Relaxed structures from a DFT study of AlMe2Cl adsorbed on fluorinated bixbyite Y2O3(111), with 9.3 F per nm²

They can include metastable forms and reference structures, such as a clean host or a free molecule. Learned potentials proposed many of the starting structures, and made any amorphous part.

A slab (AlC2ClF18H6O63Y48), relaxed in r2SCAN+rVV10 with the first 40 atoms held:
139
Lattice="14.9658 0 0 -7.4829 12.9608 0 0 0 29" pbc="T T F"
O -0.028 6.558 5
O -1.793 9.699 5
O 1.81 9.658 5.001
O 3.585 6.307 5.317
O -3.818 6.697 5.316
O 0.222 12.912 5.317
O 9.199 3.11 5.449
O 7.665 6.412 5.45
O 10.955 0.029 5.457
O 5.573 3.434 5.451
O 2.027 3.454 5.459
O 9.457 9.473 5.458
Y 7.277 2.026 5.811
Y 9.565 5.29 5.811
Y 5.596 5.64 5.811
Y -0.003 8.639 5.75
Y -1.866 5.791 5.893
Y 3.393 8.45 5.894
Y -1.538 11.675 5.894
Y 11.103 2.109 6.04
Y 3.754 2.286 6.041
Y 1.62 5.535 6.039
Y 7.582 8.562 6.041
Y -3.504 8.785 6.039
Y 1.873 11.597 6.039
Y 0.318 2.337 6.259
Y -5.621 11.512 6.259
Y 5.294 12.068 6.259
O 1.976 0.774 6.368
O 13.301 1.325 6.368
O 7.161 10.857 6.368
O 5.379 0.816 6.641
O 11.563 4.25 6.64
O 5.496 7.889 6.642
O -0.355 4.382 6.806
O 3.86 10.463 6.805
O -3.515 11.072 6.805
O -1.696 7.598 7.076
O 1.743 7.694 7.076
O -0.058 10.624 7.076
O 7.542 2.292 7.984
O 5.672 5.31 7.972
O 9.228 5.398 7.98
O 11.06 1.893 8.204
O 3.568 2.447 8.217
O 7.796 8.622 8.211
O 2.055 12.117 8.332
O 0.313 2.213 8.427
O 1.977 5.154 8.353
O -4.035 8.646 8.351
O -5.745 11.553 8.42
O 5.406 12.136 8.422
Y 11.036 4.182 8.826
Y 5.818 7.449 8.821
Y 7.198 10.74 8.847
Y 2.057 0.868 8.855
Y 5.585 1.321 8.917
Y 13.177 1.357 8.857
Y 0.016 4.363 9.022
Y -3.71 10.758 8.996
Y 3.69 10.784 8.989
Y 9.122 1.187 9.103
Y 3.934 4.465 9.134
Y 9.363 7.301 9.13
Y 7.483 4.316 9.153
Y 1.852 7.303 9.195
Y -2.101 7.697 9.197
Y 0.24 10.915 9.182
O -3.53 12.901 9.615
O 7.262 0.03 9.725
F 14.964 0 9.691
O -1.975 3.475 9.694
O -0.194 6.538 9.704
O 1.922 9.541 9.692
O 5.461 9.51 9.668
O -1.726 9.845 9.685
O 11.287 6.221 9.841
O 3.913 6.67 9.825
O 5.675 3.301 9.901
O 9.345 3.311 9.95
O 7.421 6.417 9.959
O 12.95 1.009 11.151
O 1.878 1.209 11.191
O 7.58 10.722 11.178
O 0.181 4.212 11.342
O -3.924 10.681 11.308
O 3.765 11.019 11.284
O 9.441 0.94 11.352
O 3.547 4.267 11.396
O 9.383 7.725 11.371
O 5.587 1.134 11.501
O 1.822 7.494 11.483
O -1.955 7.666 11.507
O 0.101 10.842 11.496
F 5.663 7.578 11.614
O 7.482 4.283 11.681
F 11.195 4.265 11.686
Y 3.74 0.027 11.814
Y 5.616 9.826 11.826
Y 0.017 0.052 11.893
Y -1.76 3.166 11.891
Y -0.057 6.476 11.947
Y 1.91 9.702 11.945
Y -1.842 9.799 11.934
Y 7.41 0.02 11.954
Y 5.534 3.233 12.044
Y 3.644 6.43 12.016
Y -3.74 6.57 12.028
Y 9.285 3.131 12.087
Y 7.553 6.427 12.09
Y 11.227 0.007 12.249
Y 9.322 9.755 12.258
Y 1.82 3.184 12.429
F -1.853 5.342 12.89
F 3.816 8.733 12.902
F -0.003 8.657 13.02
F -1.992 11.85 12.965
F 5.735 11.862 12.99
F -5.68 11.985 12.997
O -0.167 1.977 13.063
F 3.717 2.063 13.099
F 11.25 2.133 13.092
F 1.834 5.462 13.138
F 5.499 5.474 13.051
F 9.428 5.519 13.087
F 7.424 8.7 13.104
F 7.614 2.003 13.154
F -3.837 8.66 13.224
F 2.033 11.815 13.221
Al -0.285 1.978 14.859
H -1.959 4.013 14.927
Cl 1.624 3.137 15.218
H -6.671 12.608 15.231
H 6.545 12.482 15.425
H 12.223 2.538 15.49
C 13.173 3.08 15.477
C -0.075 0.171 15.6
H -1.59 3.382 16.51
H 0.042 0.241 16.688

A slab (AlC2ClF18H6O63Y48), relaxed in r2SCAN+rVV10 with the first 40 atoms held:
139
Lattice="14.9658 0 0 -7.4829 12.9608 0 0 0 29" pbc="T T F"
O -0.028 6.558 5
O -1.793 9.699 5
O 1.81 9.658 5.001
O 3.585 6.307 5.317
O -3.818 6.697 5.316
O 0.222 12.912 5.317
O 9.199 3.11 5.449
O 7.665 6.412 5.45
O 10.955 0.029 5.457
O 5.573 3.434 5.451
O 2.027 3.454 5.459
O 9.457 9.473 5.458
Y 7.277 2.026 5.811
Y 9.565 5.29 5.811
Y 5.596 5.64 5.811
Y -0.003 8.639 5.75
Y -1.866 5.791 5.893
Y 3.393 8.45 5.894
Y -1.538 11.675 5.894
Y 11.103 2.109 6.04
Y 3.754 2.286 6.041
Y 1.62 5.535 6.039
Y 7.582 8.562 6.041
Y -3.504 8.785 6.039
Y 1.873 11.597 6.039
Y 0.318 2.337 6.259
Y -5.621 11.512 6.259
Y 5.294 12.068 6.259
O 1.976 0.774 6.368
O 13.301 1.325 6.368
O 7.161 10.857 6.368
O 5.379 0.816 6.641
O 11.563 4.25 6.64
O 5.496 7.889 6.642
O -0.355 4.382 6.806
O 3.86 10.463 6.805
O -3.515 11.072 6.805
O -1.696 7.598 7.076
O 1.743 7.694 7.076
O -0.058 10.624 7.076
O 7.542 2.292 7.984
O 5.673 5.31 7.972
O 9.228 5.399 7.98
O 11.06 1.893 8.204
O 3.568 2.447 8.217
O 7.796 8.622 8.211
O 2.055 12.117 8.332
O 0.313 2.213 8.427
O 1.977 5.154 8.353
O -4.035 8.646 8.351
O -5.745 11.553 8.42
O 5.406 12.136 8.422
Y 11.036 4.182 8.826
Y 5.818 7.449 8.821
Y 7.198 10.74 8.847
Y 2.057 0.868 8.855
Y 5.585 1.321 8.918
Y 13.177 1.357 8.857
Y 0.016 4.362 9.022
Y -3.71 10.758 8.996
Y 3.69 10.784 8.989
Y 9.122 1.187 9.103
Y 3.934 4.466 9.134
Y 9.363 7.3 9.131
Y 7.483 4.317 9.154
Y 1.852 7.303 9.196
Y -2.101 7.697 9.198
Y 0.24 10.915 9.182
O -3.53 12.901 9.614
O 7.262 0.031 9.725
F 14.964 -0.001 9.69
O -1.975 3.475 9.694
O -0.194 6.537 9.704
O 1.923 9.541 9.692
O 5.461 9.51 9.668
O -1.726 9.844 9.685
O 11.287 6.221 9.842
O 3.913 6.67 9.825
O 5.675 3.301 9.901
O 9.345 3.311 9.95
O 7.421 6.417 9.959
O 12.95 1.008 11.151
O 1.878 1.209 11.19
O 7.579 10.721 11.179
O 0.182 4.211 11.341
O -3.924 10.681 11.308
O 3.765 11.019 11.284
O 9.442 0.941 11.352
O 3.547 4.267 11.396
O 9.383 7.725 11.372
O 5.587 1.134 11.501
O 1.822 7.494 11.483
O -1.955 7.665 11.507
O 0.101 10.842 11.496
F 5.664 7.578 11.614
O 7.482 4.283 11.681
F 11.196 4.265 11.685
Y 3.74 0.026 11.814
Y 5.616 9.826 11.826
Y 0.018 0.052 11.892
Y -1.76 3.166 11.891
Y -0.057 6.475 11.948
Y 1.909 9.702 11.945
Y -1.843 9.798 11.934
Y 7.411 0.02 11.954
Y 5.534 3.233 12.044
Y 3.644 6.43 12.016
Y -3.739 6.57 12.028
Y 9.286 3.132 12.087
Y 7.553 6.427 12.09
Y 11.227 0.007 12.249
Y 9.322 9.755 12.259
Y 1.82 3.184 12.429
F -1.852 5.34 12.893
F 3.816 8.733 12.901
F -0.003 8.657 13.019
F -1.992 11.85 12.965
F 5.734 11.863 12.99
F -5.679 11.985 12.995
O -0.167 1.976 13.065
F 3.717 2.063 13.1
F 11.251 2.134 13.092
F 1.834 5.463 13.137
F 5.499 5.473 13.051
F 9.428 5.518 13.087
F 7.425 8.7 13.104
F 7.614 2.003 13.154
F -3.837 8.66 13.224
F 2.031 11.816 13.22
Al -0.276 1.969 14.862
H -1.966 3.988 14.949
Cl 1.621 3.147 15.218
H -6.604 12.634 15.256
H 6.611 12.446 15.379
H 12.224 2.5 15.488
C 13.17 3.049 15.489
C -0.039 0.162 15.596
H -1.603 3.339 16.527
H 0.032 0.224 16.687

A slab (AlC2ClF18H6O63Y48), relaxed in r2SCAN+rVV10 with the first 40 atoms held:
139
Lattice="14.9658 0 0 -7.4829 12.9608 0 0 0 29" pbc="T T F"
O -0.028 6.558 5
O -1.793 9.699 5
O 1.81 9.658 5.001
O 3.585 6.307 5.317
O -3.818 6.697 5.316
O 0.222 12.912 5.317
O 9.199 3.11 5.449
O 7.665 6.412 5.45
O 10.955 0.029 5.457
O 5.573 3.434 5.451
O 2.027 3.454 5.459
O 9.457 9.473 5.458
Y 7.277 2.026 5.811
Y 9.565 5.29 5.811
Y 5.596 5.64 5.811
Y -0.003 8.639 5.75
Y -1.866 5.791 5.893
Y 3.393 8.45 5.894
Y -1.538 11.675 5.894
Y 11.103 2.109 6.04
Y 3.754 2.286 6.041
Y 1.62 5.535 6.039
Y 7.582 8.562 6.041
Y -3.504 8.785 6.039
Y 1.873 11.597 6.039
Y 0.318 2.337 6.259
Y -5.621 11.512 6.259
Y 5.294 12.068 6.259
O 1.976 0.774 6.368
O 13.301 1.325 6.368
O 7.161 10.857 6.368
O 5.379 0.816 6.641
O 11.563 4.25 6.64
O 5.496 7.889 6.642
O -0.355 4.382 6.806
O 3.86 10.463 6.805
O -3.515 11.072 6.805
O -1.696 7.598 7.076
O 1.743 7.694 7.076
O -0.058 10.624 7.076
O 7.544 2.29 7.983
O 5.675 5.309 7.97
O 9.23 5.396 7.98
O 11.063 1.893 8.207
O 3.57 2.448 8.214
O 7.796 8.621 8.209
O -4.037 8.646 8.348
O 2.054 12.114 8.332
O 0.312 2.215 8.429
O 1.973 5.151 8.358
O -5.746 11.552 8.418
O 5.403 12.138 8.426
Y 2.061 0.867 8.846
Y 11.043 4.179 8.835
Y 5.82 7.447 8.819
Y 7.196 10.737 8.842
Y 5.586 1.321 8.912
Y 13.175 1.363 8.874
Y 0.005 4.36 9.029
Y -3.712 10.758 8.993
Y 3.69 10.782 8.99
Y 9.123 1.185 9.102
Y 3.937 4.465 9.128
Y 9.364 7.299 9.128
Y 7.488 4.316 9.152
Y 1.852 7.299 9.195
Y -2.104 7.703 9.195
Y 0.239 10.915 9.182
O -3.524 12.898 9.605
O 7.257 0.03 9.724
F 14.964 0 9.68
O -1.976 3.473 9.723
O -0.196 6.54 9.703
O 1.921 9.536 9.695
O 5.461 9.507 9.666
O -1.729 9.854 9.68
O 11.287 6.222 9.841
O 3.915 6.669 9.823
O 5.678 3.3 9.898
O 9.347 3.307 9.951
O 7.423 6.416 9.957
O 12.96 1.012 11.178
O 1.9 1.209 11.165
O 7.583 10.716 11.17
O 9.435 0.926 11.346
O -3.928 10.69 11.308
O 3.767 11.012 11.285
O 0.187 4.216 11.355
O 3.551 4.263 11.386
O 9.379 7.733 11.366
O 5.578 1.136 11.505
O 1.827 7.482 11.49
O -1.961 7.689 11.492
O 0.102 10.842 11.496
F 5.664 7.573 11.616
O 7.484 4.285 11.681
F 11.19 4.258 11.701
Y 3.739 0.021 11.804
Y 5.617 9.822 11.824
Y 0.017 0.038 11.873
Y -0.067 6.488 11.94
Y 1.911 9.7 11.946
Y -1.846 9.807 11.93
Y 7.407 0.019 11.95
Y -1.752 3.17 11.963
Y 5.543 3.235 12.04
Y 3.65 6.426 12.012
Y -3.738 6.573 12.024
Y 9.288 3.122 12.087
Y 7.558 6.429 12.088
Y 11.225 0.001 12.257
Y 9.321 9.755 12.257
Y 1.826 3.169 12.392
F -1.867 5.398 12.819
F 3.818 8.727 12.901
O -0.073 1.948 13.031
F -0.003 8.655 13.016
F -1.994 11.854 12.968
F 5.747 11.85 12.986
F -5.691 11.993 13.009
F 7.603 2.003 13.149
F 3.705 2.074 13.129
F 11.198 2.107 13.083
F 5.494 5.465 13.057
F 9.425 5.535 13.085
F 7.423 8.703 13.105
F 1.857 5.429 13.17
F -3.838 8.668 13.221
F 2.035 11.8 13.224
Al -0.038 2.05 14.819
H 1.911 3.984 14.93
Cl -1.736 3.427 15.103
H 2.555 2.367 15.273
C 1.654 2.986 15.306
H -7.06 12.524 15.368
H 6.177 12.844 15.462
C 14.645 0.309 15.672
H 1.469 3.175 16.372
H 14.722 0.392 16.761

A slab (AlC2ClF18H6O63Y48), relaxed in r2SCAN+rVV10 with the first 40 atoms held:
139
Lattice="14.9658 0 0 -7.4829 12.9608 0 0 0 29" pbc="T T F"
O -0.028 6.558 5
O -1.793 9.699 5
O 1.81 9.658 5.001
O 3.585 6.307 5.317
O -3.818 6.697 5.316
O 0.222 12.912 5.317
O 9.199 3.11 5.449
O 7.665 6.412 5.45
O 10.955 0.029 5.457
O 5.573 3.434 5.451
O 2.027 3.454 5.459
O 9.457 9.473 5.458
Y 7.277 2.026 5.811
Y 9.565 5.29 5.811
Y 5.596 5.64 5.811
Y -0.003 8.639 5.75
Y -1.866 5.791 5.893
Y 3.393 8.45 5.894
Y -1.538 11.675 5.894
Y 11.103 2.109 6.04
Y 3.754 2.286 6.041
Y 1.62 5.535 6.039
Y 7.582 8.562 6.041
Y -3.504 8.785 6.039
Y 1.873 11.597 6.039
Y 0.318 2.337 6.259
Y -5.621 11.512 6.259
Y 5.294 12.068 6.259
O 1.976 0.774 6.368
O 13.301 1.325 6.368
O 7.161 10.857 6.368
O 5.379 0.816 6.641
O 11.563 4.25 6.64
O 5.496 7.889 6.642
O -0.355 4.382 6.806
O 3.86 10.463 6.805
O -3.515 11.072 6.805
O -1.696 7.598 7.076
O 1.743 7.694 7.076
O -0.058 10.624 7.076
O 7.544 2.29 7.983
O 5.675 5.309 7.97
O 9.23 5.396 7.98
O 11.063 1.893 8.207
O 3.571 2.448 8.214
O 7.796 8.621 8.209
O -4.037 8.646 8.348
O 2.054 12.114 8.332
O 0.312 2.216 8.429
O 1.973 5.151 8.358
O -5.746 11.552 8.418
O 5.402 12.137 8.426
Y 2.061 0.868 8.845
Y 11.042 4.179 8.835
Y 5.82 7.447 8.819
Y 7.196 10.737 8.842
Y 5.586 1.321 8.912
Y 13.175 1.363 8.874
Y 0.004 4.36 9.029
Y -3.712 10.758 8.993
Y 3.69 10.782 8.99
Y 9.122 1.184 9.101
Y 3.937 4.465 9.127
Y 9.364 7.299 9.128
Y 7.488 4.316 9.152
Y 1.852 7.299 9.195
Y -2.104 7.703 9.195
Y 0.239 10.915 9.182
O -3.525 12.898 9.605
O 7.256 0.03 9.724
F 14.964 0 9.68
O -1.976 3.473 9.723
O -0.196 6.541 9.704
O 1.921 9.536 9.695
O 5.461 9.507 9.666
O -1.729 9.854 9.68
O 11.287 6.222 9.841
O 3.915 6.669 9.823
O 5.678 3.3 9.898
O 9.346 3.307 9.95
O 7.423 6.416 9.957
O 12.958 1.011 11.178
O 1.9 1.209 11.164
O 7.583 10.717 11.17
O 9.434 0.926 11.346
O -3.928 10.69 11.308
O 3.766 11.012 11.284
O 0.187 4.217 11.355
O 3.552 4.263 11.385
O 9.379 7.733 11.366
O 5.577 1.137 11.505
O 1.827 7.482 11.491
O -1.961 7.689 11.492
O 0.102 10.842 11.496
F 5.665 7.573 11.616
O 7.483 4.285 11.681
F 11.189 4.257 11.701
Y 3.739 0.021 11.803
Y 5.617 9.822 11.824
Y 0.016 0.038 11.873
Y 7.406 0.019 11.95
Y -0.068 6.488 11.94
Y 1.911 9.7 11.946
Y -1.846 9.807 11.93
Y -1.753 3.169 11.963
Y 5.542 3.235 12.04
Y 3.65 6.426 12.012
Y -3.738 6.572 12.024
Y 9.288 3.121 12.087
Y 7.558 6.429 12.088
Y 11.224 0 12.256
Y 9.321 9.755 12.257
Y 1.827 3.17 12.389
F -1.868 5.398 12.817
F 3.818 8.727 12.902
O -0.073 1.948 13.03
F -0.003 8.656 13.017
F -1.994 11.855 12.969
F 5.746 11.85 12.986
F -5.691 11.993 13.009
F 7.602 2.003 13.149
F 3.703 2.075 13.13
F 11.195 2.105 13.083
F 5.494 5.466 13.058
F 9.425 5.535 13.085
F 7.423 8.704 13.105
F 1.858 5.428 13.172
F -3.839 8.668 13.222
F 2.036 11.799 13.224
Al -0.042 2.046 14.818
H 1.922 3.967 14.919
Cl -1.742 3.423 15.096
H 2.542 2.346 15.293
C 1.651 2.979 15.311
H -7.066 12.515 15.328
H 6.178 12.844 15.502
C 14.658 0.302 15.672
H 1.46 3.188 16.372
H -0.181 0.375 16.757

The free adsorbate (AlC2ClH6), relaxed in r2SCAN+rVV10:
10
AlC2ClH6
Al 0.501 0.286 -0.043
C -1.11 1.361 -0.043
H -1.209 1.909 -0.984
H -1.077 2.117 0.746
H -2.018 0.771 0.094
C 0.615 -1.644 0.078
H -0.357 -2.135 0.008
H 1.065 -1.942 1.031
H 1.261 -2.053 -0.703
Cl 2.33 1.331 -0.183
